Relaxed point defects in In3GaGe10N16 (P1)

Each is one defect in a periodic cell, named by the atoms that it adds and removes. Nearby atoms may have rearranged, and its site needn't be the most stable one. Unless it was free, the lattice is the bulk crystal's, which may come from another functional.

One In vacancy (Ga3Ge30In8N48, net moment 1 μB), relaxed in r2SCAN:
89
Lattice="-4.2168 -7.2596 6.0133 8.4323 0.0777 6.1053 12.695 7.4887 18.3444" pbc="T T T"
N -1.219 -2.878 2.927
Ge 0.379 -1.794 3.009
N 2.901 0.151 3.034
Ge 3.954 -0.56 4.346
N 1.236 -2.401 4.538
N 5.764 0.026 4.553
N 2.984 -0.381 5.866
N -4.194 -7.239 6.005
Ge 1.369 -1.216 5.989
Ge 6.71 -0.521 6.084
N 0.031 -4.55 6.8
In 3.878 0.786 7.339
Ge 1.751 -4.069 7.356
In 4.217 -2.269 7.572
N 1.365 -2.227 7.575
N 5.857 -0.018 7.62
N 2.401 -4.747 8.95
N 6.672 2.549 9.026
Ge 6.691 0.69 9.1
N 8.437 0.095 9.172
Ge 9.843 1.301 9.249
N 4.274 -2.308 9.985
Ga 2.819 -3.492 10.392
Ge 5.914 -2.996 10.418
Ge 3.96 -0.541 10.417
Ga 7.079 3.814 10.429
N 5.491 -4.809 10.647
In 0.098 -4.67 10.62
N 5.754 0.081 10.631
N 9.687 2.496 10.677
N 6.561 -2.343 12.032
N 2.995 -4.355 12.1
Ge 4.562 -5.323 12.211
Ge 6.695 -0.465 12.174
N 8.456 0.123 12.162
Ge 8.799 1.95 12.25
N 7.182 2.878 12.152
N 12.763 2.867 13.113
Ge 6.935 -3.504 13.432
Ge 1.841 -3.943 13.482
Ge 11.221 3.801 13.503
N 5.705 -4.93 13.651
N 5.925 0.101 13.701
N 9.966 2.357 13.693
N 7.18 -2.623 15.051
N 11.376 4.74 15.114
Ge 8.819 -1.648 15.194
N 11.372 0.292 15.215
Ge 6.706 0.727 15.203
N 8.461 0.176 15.265
Ge 9.886 1.353 15.329
N 4.283 -2.255 16.033
Ge 5.918 -2.936 16.43
Ge 10.207 4.366 16.559
N 9.683 -2.248 16.713
N 9.69 2.548 16.759
In 12.78 2.65 16.782
N 13.948 5.085 16.773
N 11.434 -0.301 18.035
N 6.661 -2.298 18.055
Ge 9.822 -1.104 18.187
N 10.973 4.985 18.16
Ge 14.039 6.209 18.25
Ge 6.713 -0.404 18.253
N 8.47 0.17 18.256
Ge 8.801 1.993 18.337
N 12.716 2.746 19.177
In 12.34 0.672 19.572
Ge 14.396 3.33 19.616
Ge 11.253 3.769 19.589
N 9.852 -2.045 19.798
N 9.918 2.427 19.796
N 14.005 5.177 19.824
In 16.86 5.159 19.829
Ge 8.831 -1.599 21.284
N 8.49 0.225 21.347
N 14.925 2.686 21.296
Ge 9.87 1.447 21.425
N 11.536 0.681 21.481
N 16.972 5.144 22.345
Ge 12.409 -0.454 22.618
Ga 15.537 3.953 22.669
In 12.878 2.716 22.808
N 14.165 0.278 22.856
N 11.492 -0.316 24.186
N 15.596 2.958 24.317
In 12.309 0.947 25.622
N 14.312 0.219 25.888
Ge 15.162 0.871 27.377
